Relaxed structures: Ag(111) on Al2O3(0001) (corundum structure)

The metal film is strained to fit the substrate, and the learned potential PET-MAD placed it. DFT then relaxed the substrate's upper half and the film's two nearest planes, with the rest of the film rigid.

The substrate's slab alone (56 Al and 84 O atoms), relaxed in r2SCAN+rVV10:
140
Lattice="-11.8803 4.1154 0 2.3761 -12.3463 0 0 0 27.547" pbc="T T F"
Al -2.378 -9.605 5.5
Al -9.506 -5.489 5.5
Al -4.754 -5.489 5.5
Al -0.002 -5.489 5.5
Al -7.13 -1.374 5.5
Al -2.378 -1.374 5.5
Al -9.506 2.741 5.5
O 1.5 -11.04 5.658
O -0.698 -9.644 5.659
O -7.935 -8.13 5.658
O -3.183 -8.13 5.658
O -5.628 -6.924 5.658
O -0.876 -6.924 5.658
O -7.827 -5.529 5.659
O -3.074 -5.529 5.659
O -10.311 -4.015 5.658
O -5.559 -4.015 5.658
O -0.807 -4.015 5.658
O -8.004 -2.809 5.658
O -3.252 -2.809 5.658
O -10.203 -1.413 5.659
O -5.45 -1.413 5.659
O -0.698 -1.413 5.659
O -7.935 0.101 5.658
O -3.183 0.101 5.658
O -10.38 1.307 5.658
O -5.628 1.307 5.658
O -7.827 2.702 5.659
Al -4.754 -8.233 6.536
Al -0.002 -8.233 6.536
Al -7.13 -4.117 6.536
Al -2.378 -4.117 6.536
Al -9.506 -0.002 6.536
Al -4.754 -0.002 6.536
Al -0.002 -0.002 6.536
Al -0.002 -10.976 6.803
Al -7.13 -6.861 6.803
Al -2.378 -6.861 6.803
Al -9.506 -2.745 6.803
Al -4.754 -2.745 6.803
Al -0.002 -2.745 6.803
Al -7.13 1.37 6.803
O -4.011 -9.51 7.804
O 0.741 -9.51 7.804
O -6.231 -8.235 7.804
O -1.479 -8.235 7.804
O -8.77 -6.95 7.804
O -4.017 -6.95 7.804
O 0.735 -6.95 7.804
O -6.387 -5.394 7.804
O -1.635 -5.394 7.804
O -8.607 -4.12 7.804
O -3.855 -4.12 7.804
O -6.394 -2.835 7.804
O -1.641 -2.835 7.804
O -8.763 -1.279 7.804
O -4.011 -1.279 7.804
O -10.983 -0.004 7.804
O -6.231 -0.005 7.804
O -1.479 -0.004 7.804
O -8.77 1.281 7.804
O -4.017 1.281 7.804
O -11.139 2.836 7.804
Al -2.376 -9.603 8.661
Al -9.504 -5.487 8.661
Al -4.752 -5.487 8.661
Al 0 -5.487 8.661
Al -7.128 -1.372 8.661
Al -2.376 -1.372 8.661
Al -9.504 2.744 8.661
Al -4.753 -8.231 9.115
Al 0 -8.231 9.115
Al -7.129 -4.116 9.115
Al -2.377 -4.116 9.115
Al -9.505 0 9.115
Al -4.753 -0.001 9.115
Al 0 -0.001 9.115
O 1.641 -10.887 9.988
O -0.898 -9.598 9.988
O -7.873 -8.326 9.988
O -3.121 -8.326 9.988
O -5.487 -6.771 9.988
O -0.735 -6.771 9.988
O -8.026 -5.482 9.988
O -3.274 -5.482 9.988
O -10.249 -4.21 9.988
O -5.497 -4.21 9.988
O -0.745 -4.21 9.988
O -7.863 -2.656 9.988
O -3.111 -2.656 9.988
O -10.402 -1.367 9.988
O -5.65 -1.367 9.988
O -0.898 -1.367 9.988
O -7.873 -0.095 9.988
O -3.121 -0.095 9.988
O -10.239 1.46 9.988
O -5.487 1.46 9.988
O -8.026 2.749 9.988
Al -0.001 -10.975 10.989
Al -7.129 -6.86 10.989
Al -2.377 -6.86 10.989
Al -9.505 -2.744 10.989
Al -4.753 -2.744 10.989
Al -0.001 -2.744 10.989
Al -7.129 1.371 10.989
Al -2.377 -9.604 11.26
Al -9.505 -5.488 11.26
Al -4.753 -5.488 11.26
Al -0.001 -5.488 11.26
Al -7.129 -1.373 11.26
Al -2.377 -1.373 11.26
Al -9.505 2.743 11.26
O -1.502 -10.912 12.133
O -3.948 -9.707 12.133
O 0.804 -9.707 12.133
O -6.434 -8.191 12.133
O -1.681 -8.191 12.133
O -8.63 -6.797 12.133
O -3.878 -6.797 12.133
O 0.874 -6.797 12.133
O -6.324 -5.592 12.133
O -1.572 -5.592 12.133
O -8.81 -4.076 12.133
O -4.058 -4.076 12.133
O 0.695 -4.076 12.133
O -6.254 -2.681 12.133
O -1.502 -2.681 12.133
O -8.7 -1.476 12.133
O -3.948 -1.476 12.133
O -6.434 0.039 12.133
O -1.681 0.039 12.133
O -8.63 1.434 12.133
O -11.076 2.639 12.133
Al -4.753 -8.232 12.281
Al -0.001 -8.232 12.281
Al -7.129 -4.116 12.281
Al -2.377 -4.116 12.281
Al -9.505 -0.001 12.281
Al -4.753 -0.001 12.281
Al -0.001 -0.001 12.281

The strained film alone (76 Ag atoms), relaxed in r2SCAN+rVV10:
76
Lattice="-11.8803 4.1154 0 2.3761 -12.3463 0 0 0 27.547" pbc="T T F"
Ag -2.301 -10.602 14.573
Ag 0.45 -9.736 14.573
Ag -4.427 -8.653 14.573
Ag -1.676 -7.786 14.573
Ag -9.304 -7.57 14.573
Ag 1.075 -6.92 14.573
Ag -6.553 -6.703 14.573
Ag -3.802 -5.837 14.573
Ag -1.051 -4.97 14.573
Ag -8.679 -4.754 14.573
Ag -5.928 -3.887 14.573
Ag -3.177 -3.021 14.573
Ag -0.425 -2.155 14.573
Ag -8.054 -1.938 14.573
Ag -5.303 -1.072 14.573
Ag -2.551 -0.205 14.573
Ag -10.18 0.011 14.573
Ag -7.429 0.878 14.573
Ag -9.554 2.827 14.573
Ag -0.675 -10.963 16.92
Ag -2.801 -9.014 16.92
Ag -0.05 -8.147 16.92
Ag -7.678 -7.931 16.92
Ag -4.927 -7.064 16.92
Ag -2.176 -6.198 16.92
Ag -9.804 -5.981 16.92
Ag 0.575 -5.332 16.92
Ag -7.053 -5.115 16.92
Ag -4.302 -4.249 16.92
Ag -1.551 -3.382 16.92
Ag -9.179 -3.166 16.92
Ag -6.428 -2.299 16.92
Ag -3.677 -1.433 16.92
Ag -0.925 -0.566 16.92
Ag -8.554 -0.35 16.92
Ag -5.803 0.517 16.92
Ag -10.68 1.6 16.92
Ag -7.929 2.466 16.92
Ag 0.952 -11.323 19.249
Ag -1.174 -9.374 19.249
Ag 1.578 -8.507 19.249
Ag -6.051 -8.291 19.249
Ag -3.3 -7.424 19.249
Ag -0.548 -6.558 19.249
Ag -8.177 -6.341 19.249
Ag -5.426 -5.475 19.249
Ag -2.674 -4.608 19.249
Ag 0.077 -3.742 19.249
Ag -7.551 -3.525 19.249
Ag -4.8 -2.659 19.249
Ag -2.049 -1.793 19.249
Ag -9.678 -1.576 19.249
Ag -6.926 -0.71 19.249
Ag -4.175 0.157 19.249
Ag -9.052 1.24 19.249
Ag -6.301 2.106 19.249
Ag -11.178 3.189 19.249
Ag -2.299 -10.601 21.602
Ag 0.452 -9.735 21.602
Ag -4.425 -8.652 21.602
Ag -1.674 -7.785 21.602
Ag -9.302 -7.569 21.602
Ag 1.077 -6.919 21.602
Ag -6.551 -6.702 21.602
Ag -3.8 -5.836 21.602
Ag -1.049 -4.969 21.602
Ag -8.677 -4.753 21.602
Ag -5.926 -3.886 21.602
Ag -3.175 -3.02 21.602
Ag -0.423 -2.154 21.602
Ag -8.052 -1.937 21.602
Ag -5.301 -1.07 21.602
Ag -2.549 -0.204 21.602
Ag -10.178 0.013 21.602
Ag -7.426 0.879 21.602
Ag -9.552 2.828 21.602
